Relaxed structures from a DFT study of interstitial H in amorphous In-Ga oxide (In:Ga = 1:2)

They can include metastable forms and reference structures, such as a clean host or a free molecule. Learned potentials proposed many of the starting structures, and made any amorphous part.

A periodic cell (Ga48HIn24O108, charge +1), relaxed in r2SCAN:
181
Lattice="13.1812 0 0 0 13.1812 0 0 0 13.1812" pbc="T T T"
O 5.901 10.766 0.029
O 8.067 8.628 0.19
In 1.286 8.693 0.201
In 3.74 10.864 0.203
Ga 8.228 0.584 0.265
O 1.625 1.912 0.5
O 2.891 4.503 0.463
O 7.868 5.302 0.652
Ga 9.713 8.724 0.941
O 8.532 12.085 0.931
Ga 4.873 0.593 1.02
In 11.909 6.507 1.034
O 5.271 7.349 0.969
O 8.687 2.174 1.073
In 6.957 3.443 1.095
O 3.306 12.768 1.053
O 1.698 10.558 1.396
Ga 10.492 11.805 1.423
Ga 6.893 11.352 1.496
O 4.69 2.331 1.647
In 7.264 7.117 1.576
Ga 0.732 12.106 1.651
In 10.719 2.192 1.88
O 9.416 7.261 2.031
O 12.294 11.309 2.018
O 2.198 8.039 2.078
Ga 2.414 4.83 2.192
O 10.082 10.072 2.163
Ga 1.274 2.018 2.295
O 12.76 2.815 2.306
O 12.538 8.055 2.264
O 4.197 10.079 2.266
O 5.737 12.607 2.327
O 0.659 5.561 2.388
O 10.458 0.153 2.461
O 11.084 5.111 2.517
O 7.252 9.997 2.605
In 4.319 7.771 2.795
O 1.087 0.279 2.898
Ga 12.107 9.752 3.001
O 6.612 3.533 3.129
Ga 2.382 9.932 3.115
O 2.388 3.205 3.17
Ga 12.636 4.401 3.245
O 3.526 5.791 3.272
Ga 0.888 7.478 3.255
O 6.267 7.346 3.425
Ga 4.667 11.471 3.398
Ga 9.92 6.2 3.486
Ga 8.728 10.148 3.625
In 4.691 2.746 3.673
O 10.253 2.361 3.921
O 0.668 9.523 3.894
O 2.905 11.636 4.031
Ga 9.632 0.38 4.137
O 7.93 1.122 4.184
O 8.313 5.665 4.162
O 3.383 8.862 4.374
In 8.143 3.338 4.481
O 8.842 11.742 4.541
O 8.769 8.572 4.606
O 11.23 9.975 4.594
Ga 1.719 12.932 4.591
Ga 7.479 7.226 4.75
O 10.944 6.973 4.769
O 5.851 11.468 4.8
O 5.093 0.965 4.876
O 1.166 6.703 4.882
Ga 6.734 13.152 4.894
O 12.432 4.364 5.063
O 4.475 3.933 5.335
In 2.936 5.428 5.262
O 0.302 12.184 5.449
O 12.684 1.743 5.621
Ga 11.214 2.962 5.556
Ga 10.447 8.592 5.636
O 2.38 1.094 5.678
O 9.616 3.95 5.805
O 10.357 0.263 5.884
In 12.555 6.327 5.917
In 13.048 10.156 5.877
Ga 3.146 8.701 6.155
Ga 12.164 13.172 6.295
Ga 4.03 0.766 6.434
O 3.779 6.953 6.422
O 7.215 3.07 6.508
O 6.908 7.536 6.509
O 12.129 8.395 6.55
O 1.905 4.378 6.725
In 9.362 11.697 6.697
O 7.262 12.74 6.705
In 1.036 2.464 6.832
Ga 5.472 3.573 6.831
O 1.667 9.547 6.82
In 5.651 11.065 6.812
O 9.438 9.583 6.939
O 11.613 11.365 7.136
O 4.514 9.381 7.248
Ga 5.384 6.812 7.335
Ga 8.952 3.395 7.434
O 4.301 12.466 7.506
O 4.922 1.945 7.572
O 10.922 2.876 7.566
Ga 8.019 8.693 7.663
O 5.229 5.03 7.895
O 0.009 6.4 7.886
O 10.427 7.097 7.962
O 12.307 0.635 8.055
O 7.164 10.328 8.097
In 6.892 1.089 8.166
O 8.846 1.706 8.293
Ga 1.241 5.135 8.303
Ga 12.063 7.851 8.431
O 2.011 1.567 8.481
Ga 10.534 1.026 8.612
O 0.282 3.567 8.631
O 8.515 4.646 8.731
Ga 1.448 9.893 8.66
O 12.821 9.602 8.87
O 1.795 11.706 8.901
H 4.415 1.411 8.963
Ga 11.575 11.053 9.004
O 9.953 12.382 8.972
Ga 11.719 3.54 9.071
O 5.226 7.385 9.102
O 8.053 7.586 9.061
Ga 4.304 8.981 9.117
Ga 9.528 6.193 9.248
In 0.634 0.169 9.374
O 2.31 5.621 9.639
O 2.593 8.881 9.574
In 3.691 12.141 9.647
Ga 6.744 11.163 9.713
O 6.576 2.542 9.751
O 10.966 4.975 9.846
O 6.459 12.958 9.784
O 4.114 1.095 9.873
In 4.385 5.353 9.879
O 5.013 10.524 9.875
Ga 2.606 2.275 10.095
O 11.148 2.044 10.158
Ga 7.548 3.997 10.196
O 12.024 7.565 10.329
O 10.639 10.133 10.404
O 12.41 12.175 10.378
Ga 7.02 7.047 10.455
O 6.36 5.341 10.585
O 3.377 3.631 11.037
O 1.348 1.28 11.101
O 8.791 6.405 11.063
O 7.874 10.694 11.069
In 9.627 11.878 11.093
In 5.816 1.399 11.285
In 12.181 5.783 11.292
Ga 11.664 8.974 11.418
O 6.069 8.26 11.503
Ga 10.015 2.209 11.624
O 8.79 3.6 11.587
O 0.328 4.202 11.564
O 9.025 0.636 11.748
O 3.848 6.324 11.675
O 3.066 12.047 11.662
In 2.034 5.392 11.85
O 13.167 9.839 12.142
Ga 12.679 11.618 12.121
Ga 7.007 9.634 12.301
In 0.05 2.371 12.442
O 3.984 1.383 12.482
Ga 9.105 5.271 12.471
Ga 4.55 7.716 12.527
O 5.841 3.317 12.551
Ga 2.377 0.328 12.656
O 3.237 8.988 12.663
O 0.481 6.765 12.773
O 10.928 11.745 12.788
O 10.902 5.297 12.866
O 11.273 2.157 13.003
Ga 4.036 3.191 12.994
O 11.04 8.222 13.001
O 6.429 0.535 13.099
O 0.549 12.764 13.103

A periodic cell (Ga48HIn24O108, charge +1), relaxed in HSE06:
181
Lattice="13.1812 0 0 0 13.1812 0 0 0 13.1812" pbc="T T T"
O 5.908 10.756 0.025
O 8.066 8.635 0.199
In 1.315 8.701 0.185
In 3.753 10.87 0.203
Ga 8.221 0.581 0.259
O 1.6 1.899 0.511
O 2.893 4.502 0.467
O 7.88 5.318 0.639
O 8.525 12.088 0.927
Ga 4.871 0.595 1.03
In 11.955 6.516 1.021
O 5.262 7.347 0.966
Ga 9.711 8.713 0.953
O 3.314 12.764 1.04
O 8.699 2.167 1.063
In 7.002 3.461 1.088
O 1.703 10.558 1.399
Ga 10.491 11.795 1.419
Ga 6.891 11.354 1.491
In 7.252 7.122 1.563
O 4.659 2.317 1.667
Ga 0.732 12.099 1.655
In 10.728 2.157 1.876
O 12.293 11.304 2.02
O 9.37 7.281 2.057
O 2.193 8.044 2.068
Ga 2.405 4.824 2.196
O 10.074 10.074 2.16
Ga 1.26 2.013 2.306
O 12.746 2.814 2.314
O 12.52 8.043 2.296
O 4.199 10.081 2.266
O 5.729 12.6 2.318
O 0.658 5.557 2.376
O 10.45 0.14 2.456
O 11.098 5.163 2.505
O 7.242 10.021 2.618
In 4.315 7.764 2.792
O 1.09 0.272 2.907
Ga 12.115 9.752 3.005
O 6.631 3.511 3.108
Ga 2.387 9.934 3.11
O 2.373 3.204 3.164
Ga 12.623 4.411 3.232
O 3.506 5.798 3.276
Ga 0.892 7.487 3.25
O 6.264 7.34 3.409
Ga 4.674 11.466 3.398
Ga 9.918 6.217 3.485
Ga 8.723 10.146 3.623
In 4.713 2.747 3.673
O 10.265 2.35 3.907
O 0.673 9.527 3.892
O 2.91 11.636 4.026
Ga 9.635 0.379 4.137
O 7.939 1.121 4.208
O 8.318 5.664 4.168
O 3.378 8.854 4.361
In 8.143 3.344 4.48
O 8.859 11.735 4.541
O 8.759 8.577 4.608
O 11.237 9.964 4.594
Ga 1.722 12.922 4.603
Ga 7.476 7.225 4.736
O 10.913 6.964 4.804
O 5.841 11.491 4.811
O 5.105 0.984 4.888
O 1.155 6.694 4.867
Ga 6.737 13.165 4.922
O 12.415 4.376 5.046
O 4.465 3.924 5.326
In 2.933 5.431 5.263
Ga 11.221 2.96 5.548
O 0.303 12.183 5.465
Ga 10.44 8.595 5.642
O 2.387 1.071 5.705
O 12.697 1.754 5.653
O 9.619 3.923 5.794
O 10.376 0.247 5.87
In 12.554 6.339 5.902
In 13.038 10.155 5.875
Ga 3.138 8.707 6.142
Ga 12.173 13.179 6.308
Ga 4.047 0.766 6.441
O 3.772 6.96 6.407
O 7.212 3.126 6.475
O 6.891 7.533 6.493
O 12.124 8.4 6.549
O 1.903 4.382 6.719
In 9.389 11.687 6.668
O 7.27 12.727 6.718
In 1.053 2.472 6.842
Ga 5.47 3.574 6.823
O 1.661 9.559 6.807
In 5.65 11.065 6.812
O 9.411 9.585 6.929
O 11.599 11.363 7.144
O 4.5 9.394 7.23
Ga 5.373 6.807 7.324
Ga 8.938 3.38 7.416
O 4.324 12.472 7.517
O 4.956 1.94 7.575
O 10.905 2.859 7.564
Ga 7.999 8.685 7.656
O 5.2 5.029 7.883
O 0.008 6.407 7.862
O 10.427 7.126 7.996
O 12.3 0.618 8.072
O 7.13 10.304 8.102
In 6.891 1.052 8.202
O 8.832 1.679 8.239
Ga 1.229 5.14 8.294
Ga 12.073 7.856 8.434
O 1.998 1.592 8.506
Ga 10.523 1.024 8.616
O 0.255 3.585 8.606
Ga 1.445 9.911 8.645
O 8.532 4.62 8.737
O 12.823 9.611 8.858
O 1.809 11.72 8.904
H 4.419 1.411 8.971
O 8.026 7.556 9.034
Ga 11.579 11.063 9.015
O 9.964 12.384 9.003
Ga 11.698 3.539 9.056
O 5.205 7.385 9.085
Ga 4.294 8.984 9.093
Ga 9.523 6.184 9.24
In 0.641 0.174 9.376
O 2.587 8.896 9.55
O 2.298 5.598 9.639
Ga 6.734 11.146 9.715
In 3.697 12.137 9.655
O 6.618 2.507 9.787
O 10.98 4.987 9.838
O 6.446 12.938 9.801
O 4.115 1.093 9.873
In 4.369 5.367 9.868
O 5.002 10.517 9.867
O 11.117 2.056 10.149
Ga 2.614 2.272 10.121
Ga 7.555 3.992 10.2
O 12.064 7.571 10.339
Ga 7.014 7.031 10.443
O 10.661 10.14 10.427
O 12.443 12.165 10.378
O 6.348 5.328 10.556
O 3.388 3.636 11.039
O 8.78 6.396 11.047
O 1.341 1.285 11.109
O 7.876 10.686 11.063
In 9.626 11.869 11.101
In 5.799 1.405 11.302
In 12.19 5.785 11.28
Ga 11.674 8.967 11.432
O 6.082 8.244 11.504
Ga 10.016 2.206 11.635
O 8.804 3.609 11.592
O 0.332 4.217 11.586
O 3.836 6.339 11.661
O 3.086 12.058 11.664
O 9.04 0.628 11.76
In 2.044 5.385 11.852
Ga 12.681 11.614 12.122
O 13.166 9.836 12.165
Ga 7.013 9.626 12.297
In 0.059 2.388 12.446
O 3.974 1.4 12.486
Ga 9.122 5.283 12.462
Ga 4.554 7.716 12.521
O 5.846 3.312 12.59
Ga 2.375 0.324 12.662
O 3.255 9.001 12.663
O 0.502 6.777 12.776
O 10.931 11.753 12.787
O 10.914 5.336 12.854
O 11.287 2.169 13
Ga 4.045 3.192 13.025
O 11.04 8.223 13.015
O 6.421 0.543 13.099
O 0.561 12.742 13.106

A periodic cell (Ga48HIn24O108, charge +1), relaxed in r2SCAN:
181
Lattice="13.1812 0 0 0 13.1812 0 0 0 13.1812" pbc="T T T"
O 6.344 1.002 0.116
Ga 8.139 0.662 0.247
O 8.032 8.636 0.242
In 1.211 8.74 0.231
In 3.737 10.778 0.222
Ga 3.621 3.039 0.529
O 1.654 2.037 0.614
O 2.638 4.59 0.551
O 7.911 5.376 0.613
Ga 9.709 8.757 0.925
O 8.438 12.147 0.884
O 8.734 2.255 1.02
In 7.041 3.533 1.033
O 5.253 7.349 0.992
O 3.27 12.67 1.034
Ga 4.788 0.55 1.14
In 11.905 6.546 1.056
Ga 10.439 11.87 1.334
O 1.659 10.581 1.428
Ga 6.879 11.322 1.464
In 7.256 7.143 1.585
Ga 0.74 12.168 1.645
In 10.709 2.244 1.802
O 9.443 7.3 2.027
O 12.265 11.411 1.986
O 4.136 2.06 2.098
O 2.146 8.077 2.123
O 10.041 10.144 2.13
Ga 2.189 5.054 2.246
O 12.499 8.21 2.195
O 12.644 2.832 2.265
O 4.207 10.042 2.277
O 5.73 12.555 2.349
O 10.406 0.202 2.385
Ga 1.166 2.099 2.395
O 0.458 5.786 2.378
O 11.066 5.075 2.509
O 7.203 9.986 2.605
In 4.288 7.766 2.814
O 1.12 0.325 2.925
Ga 12.057 9.87 2.979
O 6.685 3.47 3.051
Ga 2.378 9.944 3.124
O 1.77 3.573 3.333
Ga 12.675 4.397 3.255
O 3.475 5.822 3.267
Ga 0.781 7.604 3.3
O 6.247 7.327 3.423
Ga 4.729 11.389 3.447
Ga 9.96 6.213 3.451
Ga 8.698 10.139 3.6
O 10.267 2.374 3.907
In 5.047 2.517 3.867
O 0.635 9.58 3.909
O 2.966 11.624 4.043
Ga 9.667 0.445 4.085
O 8.338 5.668 4.082
O 7.947 1.127 4.189
In 8.271 3.416 4.386
O 3.395 8.899 4.405
O 8.753 11.756 4.499
O 8.764 8.563 4.593
O 11.191 10.033 4.596
Ga 1.809 12.944 4.591
O 11.009 7.001 4.705
Ga 7.481 7.197 4.715
O 1.17 6.768 4.897
O 5.928 11.343 4.86
Ga 6.934 12.978 4.917
O 5.262 0.775 5.013
O 12.439 4.387 5.075
In 2.873 5.287 5.199
O 4.415 3.801 5.315
Ga 11.243 2.971 5.545
O 0.394 12.203 5.469
O 12.733 1.763 5.593
Ga 10.478 8.575 5.597
O 2.531 1.081 5.667
O 10.442 0.192 5.787
O 9.693 4.004 5.803
In 12.566 6.322 5.942
In 13.063 10.176 5.889
Ga 3.003 8.517 6.128
Ga 12.239 0.017 6.286
O 7.22 3.353 6.254
O 3.739 6.822 6.358
O 6.878 7.484 6.453
O 12.149 8.397 6.533
Ga 4.138 0.757 6.555
In 9.533 11.592 6.606
O 7.595 12.798 6.723
In 1.117 2.419 6.804
Ga 5.506 3.596 6.788
O 1.915 4.347 6.763
O 1.635 9.485 6.847
In 5.458 10.821 6.772
O 9.485 9.515 6.934
H 8.081 0.461 7.001
O 11.685 11.358 7.125
Ga 8.832 3.331 7.316
Ga 5.338 6.799 7.297
O 4.375 9.181 7.276
O 10.813 2.729 7.543
O 5.046 2.002 7.598
Ga 8.036 8.589 7.566
O 4.6 12.479 7.623
O 5.261 5.026 7.867
O 0.032 6.392 7.915
O 10.451 7.06 7.889
O 7.081 10.162 7.909
O 12.341 0.639 8.043
O 8.593 1.577 8.037
Ga 1.204 5.059 8.348
O 2.179 1.411 8.361
Ga 12.063 7.863 8.419
Ga 10.423 1.027 8.51
O 0.232 3.47 8.557
In 6.525 0.941 8.708
O 8.575 4.568 8.686
Ga 1.446 9.876 8.686
O 12.817 9.611 8.884
O 1.886 11.678 8.857
O 10.019 12.387 8.882
Ga 11.665 3.467 9.012
O 8.033 7.492 8.98
Ga 11.613 11.119 9.026
O 5.211 7.314 9.1
Ga 9.557 6.161 9.181
Ga 4.24 8.87 9.172
In 0.707 0.169 9.332
Ga 6.832 10.874 9.601
O 2.283 5.535 9.687
O 2.54 8.853 9.661
O 11.012 4.96 9.784
In 4.397 5.266 9.836
O 5.051 10.421 9.825
In 3.735 12.044 9.756
O 7.227 12.597 9.838
Ga 3.02 1.981 9.878
O 4.485 0.785 10.056
O 10.996 2.019 10.07
O 6.793 2.468 10.101
Ga 7.691 4.029 10.203
O 11.929 7.593 10.312
Ga 7.007 6.994 10.41
O 10.634 10.238 10.389
O 12.511 12.203 10.355
O 3.812 3.396 10.642
O 6.394 5.268 10.593
In 9.367 11.922 10.945
O 1.544 1.268 11.043
O 8.81 6.373 10.993
O 7.938 10.313 10.962
In 12.188 5.802 11.253
Ga 11.611 9.033 11.395
O 0.357 4.224 11.536
O 6.037 8.154 11.515
In 5.438 2.127 11.569
Ga 10.034 2.192 11.64
O 8.85 3.639 11.652
O 3.868 6.222 11.664
O 2.993 11.897 11.704
O 9.015 0.659 11.793
In 1.998 5.477 11.859
Ga 12.598 11.683 12.118
O 13.103 9.897 12.169
Ga 6.961 9.551 12.288
In 0.171 2.367 12.382
Ga 9.171 5.334 12.459
Ga 4.521 7.619 12.546
Ga 2.377 0.234 12.609
O 3.834 1.456 12.709
O 0.463 6.816 12.737
O 3.203 8.899 12.703
O 10.83 11.793 12.708
O 11.372 2.153 12.924
O 10.951 5.337 12.857
O 10.992 8.237 12.958
O 5.336 3.62 13.117
O 5.904 10.783 13.149
O 0.524 12.849 13.094

A periodic cell (Ga48HIn24O108, charge +1), relaxed in HSE06:
181
Lattice="13.1812 0 0 0 13.1812 0 0 0 13.1812" pbc="T T T"
O 6.322 0.908 0.053
Ga 8.118 0.646 0.236
O 8.057 8.644 0.186
In 1.27 8.744 0.204
In 3.743 10.817 0.234
Ga 3.773 3.103 0.535
O 1.562 1.938 0.605
O 2.662 4.541 0.556
O 7.938 5.433 0.609
Ga 9.716 8.74 0.914
O 8.439 12.144 0.896
O 8.725 2.236 1.011
In 11.976 6.545 1.023
O 5.237 7.367 0.98
Ga 4.811 0.556 1.143
In 7.122 3.594 1.056
O 3.293 12.697 1.065
Ga 10.44 11.849 1.346
O 1.663 10.582 1.438
Ga 6.877 11.311 1.459
In 7.234 7.211 1.563
Ga 0.711 12.146 1.667
In 10.708 2.217 1.785
O 12.249 11.383 2.02
O 4.238 2.098 2.081
O 9.355 7.36 2.072
O 2.129 8.08 2.106
O 10.04 10.126 2.118
O 12.62 2.846 2.28
Ga 2.189 4.987 2.258
O 12.45 8.154 2.273
O 4.196 10.048 2.281
O 10.418 0.201 2.366
Ga 1.129 2.071 2.383
O 0.473 5.742 2.362
O 5.741 12.543 2.352
O 11.054 5.152 2.478
O 7.203 9.942 2.557
In 4.272 7.756 2.805
O 1.092 0.302 2.947
Ga 12.05 9.841 3.004
O 6.728 3.474 3.055
Ga 2.368 9.944 3.124
Ga 12.609 4.422 3.236
O 1.835 3.49 3.303
O 3.444 5.824 3.265
Ga 0.787 7.591 3.294
Ga 9.938 6.256 3.44
O 6.229 7.305 3.406
Ga 4.712 11.398 3.442
Ga 8.687 10.094 3.56
O 10.267 2.388 3.886
In 5.081 2.546 3.872
O 0.625 9.575 3.915
Ga 9.674 0.46 4.054
O 8.349 5.664 4.115
O 2.956 11.62 4.054
O 7.961 1.125 4.193
In 8.281 3.432 4.409
O 3.364 8.874 4.385
O 8.754 11.733 4.416
O 8.74 8.556 4.598
O 11.172 10.017 4.616
Ga 1.794 12.933 4.611
Ga 7.461 7.188 4.704
O 10.963 6.973 4.752
O 1.147 6.735 4.874
O 5.915 11.355 4.852
Ga 6.948 12.97 4.893
O 5.288 0.8 5.001
O 12.413 4.391 5.053
In 2.884 5.318 5.211
O 4.436 3.835 5.299
Ga 11.247 2.959 5.546
O 0.388 12.198 5.51
O 12.737 1.771 5.643
Ga 10.463 8.552 5.618
O 10.468 0.156 5.723
O 2.53 1.059 5.692
O 9.695 3.959 5.828
In 12.562 6.322 5.93
In 13.048 10.172 5.9
Ga 3.015 8.562 6.128
Ga 12.235 0.022 6.31
O 7.219 3.364 6.265
O 3.726 6.856 6.362
O 6.85 7.486 6.438
Ga 4.16 0.757 6.531
O 12.149 8.393 6.527
In 9.57 11.536 6.453
O 7.657 12.706 6.669
In 1.139 2.429 6.813
Ga 5.504 3.619 6.786
O 1.925 4.352 6.755
O 1.633 9.514 6.84
In 5.482 10.861 6.776
O 9.449 9.501 6.918
H 8.088 0.362 7.016
O 11.636 11.349 7.131
Ga 8.825 3.29 7.332
Ga 5.323 6.806 7.298
O 4.376 9.235 7.257
O 5.045 2.018 7.574
O 10.789 2.68 7.559
Ga 7.998 8.591 7.558
O 4.614 12.502 7.61
O 5.228 5.038 7.866
O 0.047 6.399 7.885
O 10.469 7.078 7.922
O 7.046 10.144 7.933
O 8.57 1.532 8.025
O 12.316 0.597 8.076
Ga 1.204 5.067 8.337
O 2.13 1.45 8.404
Ga 12.088 7.863 8.42
O 0.203 3.499 8.524
Ga 10.403 0.998 8.559
In 6.506 0.997 8.697
O 8.581 4.54 8.697
Ga 1.45 9.903 8.68
O 8.02 7.467 8.947
O 12.82 9.626 8.857
O 1.91 11.695 8.892
Ga 11.645 3.454 8.997
Ga 11.592 11.117 9.042
O 10.034 12.387 8.999
O 5.195 7.337 9.088
Ga 4.245 8.906 9.146
Ga 9.552 6.146 9.162
In 0.704 0.163 9.347
O 2.547 8.868 9.63
Ga 6.823 10.925 9.593
O 2.275 5.511 9.696
O 11.018 4.957 9.767
In 4.386 5.272 9.843
O 5.044 10.446 9.83
In 3.742 12.067 9.804
O 7.122 12.651 9.816
Ga 2.975 2.006 9.925
O 4.437 0.816 10.061
O 10.978 2.031 10.086
O 6.785 2.488 10.11
Ga 7.681 4.046 10.221
O 12.019 7.583 10.319
Ga 7.004 7.005 10.388
O 10.663 10.2 10.424
O 12.541 12.166 10.366
O 6.383 5.291 10.569
O 3.817 3.409 10.66
O 8.807 6.371 10.967
O 7.932 10.387 10.959
In 9.433 11.896 11.008
O 1.506 1.281 11.061
In 12.196 5.782 11.227
Ga 11.647 8.998 11.408
O 6.053 8.168 11.501
In 5.44 2.076 11.559
Ga 10.013 2.196 11.649
O 0.363 4.236 11.561
O 8.847 3.657 11.664
O 3.857 6.241 11.669
O 9.028 0.643 11.807
O 3.01 11.966 11.75
In 2.011 5.463 11.871
Ga 12.62 11.649 12.122
O 13.123 9.867 12.188
Ga 6.971 9.573 12.264
In 0.148 2.38 12.374
Ga 9.186 5.363 12.445
Ga 4.53 7.647 12.524
Ga 2.351 0.289 12.679
O 3.819 1.519 12.736
O 0.504 6.821 12.747
O 3.234 8.944 12.689
O 10.852 11.77 12.726
O 10.965 5.37 12.835
O 11.359 2.178 12.922
O 11.019 8.217 12.978
O 5.461 3.603 13.09
O 0.52 12.788 13.114
O 5.903 10.769 13.152

A periodic cell (Ga48HIn24O108, charge +1), relaxed in r2SCAN:
181
Lattice="13.1812 0 0 0 13.1812 0 0 0 13.1812" pbc="T T T"
Ga 8.242 0.724 0.004
O 5.323 3.332 0.015
In 1.158 8.669 0.247
In 3.663 10.703 0.162
Ga 3.513 2.991 0.542
O 7.936 8.706 0.519
O 1.639 2.133 0.611
O 2.688 4.633 0.584
O 7.922 5.345 0.624
O 8.422 12.252 0.762
O 8.6 2.233 0.982
O 5.268 7.163 1.012
Ga 9.71 8.801 0.96
O 2.815 12.556 1.019
In 6.996 3.585 1.105
In 11.792 6.555 1.101
Ga 6.788 11.597 1.238
Ga 10.469 11.898 1.335
Ga 4.19 0.478 1.42
O 1.576 10.44 1.439
Ga 0.87 12.18 1.569
In 7.284 7.041 1.667
In 10.636 2.282 1.806
O 9.656 7.216 1.92
O 12.307 11.459 1.921
O 2.203 7.927 2.072
O 12.579 8.263 2.108
O 9.878 10.255 2.104
O 12.594 2.772 2.237
O 4.191 10 2.176
O 5.519 12.673 2.164
O 3.838 2.09 2.258
Ga 2.164 5.099 2.268
O 10.35 0.23 2.375
Ga 1.128 2.091 2.407
O 0.41 5.807 2.356
O 11.051 4.976 2.533
O 6.903 10.483 2.667
In 4.268 7.706 2.779
O 1.121 0.328 2.937
Ga 12.259 9.934 2.93
O 6.586 3.466 3.099
Ga 2.453 10.004 3.132
Ga 12.736 4.343 3.241
O 1.593 3.633 3.334
O 3.516 5.749 3.302
Ga 0.832 7.606 3.261
Ga 9.95 6.141 3.443
O 6.265 7.561 3.417
Ga 5.009 11.168 3.377
Ga 8.517 10.321 3.518
O 10.194 2.395 3.9
In 4.946 2.528 3.95
O 8.229 5.748 3.918
O 0.735 9.559 3.907
O 3.086 11.66 3.914
Ga 9.62 0.45 4.098
O 7.904 1.155 4.269
O 8.753 8.672 4.334
In 8.196 3.392 4.425
O 3.473 8.917 4.366
O 11.34 10.085 4.495
O 8.75 11.839 4.537
Ga 1.891 12.909 4.571
O 10.901 7.009 4.718
Ga 7.498 7.316 4.708
O 1.189 6.767 4.861
O 5.92 11.396 4.934
O 5.245 0.824 5.086
O 12.414 4.419 5.057
Ga 6.901 13.043 5.078
In 2.96 5.408 5.281
O 4.41 3.825 5.416
Ga 10.453 8.715 5.395
O 12.722 1.791 5.535
Ga 11.218 3.018 5.51
O 0.448 12.196 5.457
O 2.551 1.087 5.657
O 10.433 0.252 5.796
O 9.649 4.089 5.755
In 12.572 6.375 5.85
In 13.094 10.165 5.901
Ga 3.218 8.665 6.141
Ga 12.248 0.02 6.207
O 7.231 3.32 6.33
O 3.915 6.931 6.369
O 7.045 7.488 6.475
O 12.065 8.401 6.494
Ga 4.117 0.724 6.632
In 1.107 2.488 6.723
O 1.889 4.442 6.744
O 9.431 9.61 6.709
In 9.435 11.723 6.698
O 1.705 9.468 6.812
Ga 5.511 3.543 6.879
In 5.815 10.929 6.935
O 7.372 12.604 6.872
O 11.68 11.386 7.073
Ga 8.885 3.388 7.32
O 4.545 9.326 7.293
Ga 5.52 6.81 7.355
O 10.87 2.85 7.476
O 5.098 1.928 7.669
Ga 8.372 8.492 7.73
O 4.526 12.411 7.652
O 5.298 5.023 7.907
O 13.014 6.361 7.887
O 12.338 0.664 7.972
O 10.166 7.44 8.13
O 8.754 1.693 8.162
O 7.29 10.03 8.171
O 2.114 1.464 8.307
Ga 1.151 5.141 8.32
Ga 11.99 7.928 8.393
In 6.848 0.868 8.507
Ga 10.512 1.078 8.48
O 0.26 3.519 8.532
Ga 1.472 9.89 8.64
O 8.57 4.577 8.717
O 12.835 9.638 8.785
O 1.844 11.701 8.849
O 10.018 12.421 8.854
Ga 11.695 3.585 8.954
O 7.811 7.278 8.961
Ga 11.63 11.138 8.957
O 5.158 7.294 9.144
Ga 4.294 8.909 9.145
In 0.671 0.185 9.28
Ga 9.459 6.181 9.278
O 2.587 8.91 9.622
O 10.995 5.059 9.745
O 2.234 5.595 9.666
In 3.739 12.019 9.686
Ga 2.89 2.041 9.843
In 4.345 5.276 9.818
Ga 6.882 10.827 9.772
O 5.086 10.418 9.905
O 11.156 2.105 10.017
O 6.697 2.405 9.993
O 7.145 12.604 9.986
O 4.213 0.788 10.156
Ga 7.613 3.938 10.153
O 11.991 7.63 10.288
O 10.641 10.214 10.293
O 12.47 12.221 10.323
Ga 6.927 6.921 10.493
O 3.681 3.417 10.713
O 6.348 5.179 10.66
In 9.462 11.885 10.942
O 1.467 1.29 11.033
O 8.77 6.453 11.082
O 7.994 10.311 11.15
In 12.191 5.844 11.258
Ga 11.606 9.05 11.372
In 5.306 2.066 11.466
Ga 10.124 2.279 11.521
O 0.33 4.22 11.51
H 6.708 0.006 11.634
O 9.226 0.684 11.639
O 8.847 3.636 11.581
O 6.042 8.108 11.611
O 3.861 6.163 11.673
O 2.977 11.818 11.663
In 1.978 5.451 11.866
O 13.11 9.895 12.131
Ga 12.591 11.673 12.088
Ga 2.303 0.173 12.43
In 0.118 2.384 12.406
Ga 9.164 5.304 12.441
Ga 6.952 9.495 12.401
O 6.53 0.543 12.458
Ga 4.502 7.541 12.596
O 0.424 6.783 12.724
O 3.171 8.804 12.702
O 10.827 11.744 12.699
O 10.938 5.333 12.838
O 3.851 1.271 12.88
O 11.315 2.229 12.931
O 10.929 8.296 12.918
O 0.466 12.888 13.027
O 5.82 10.787 13.066
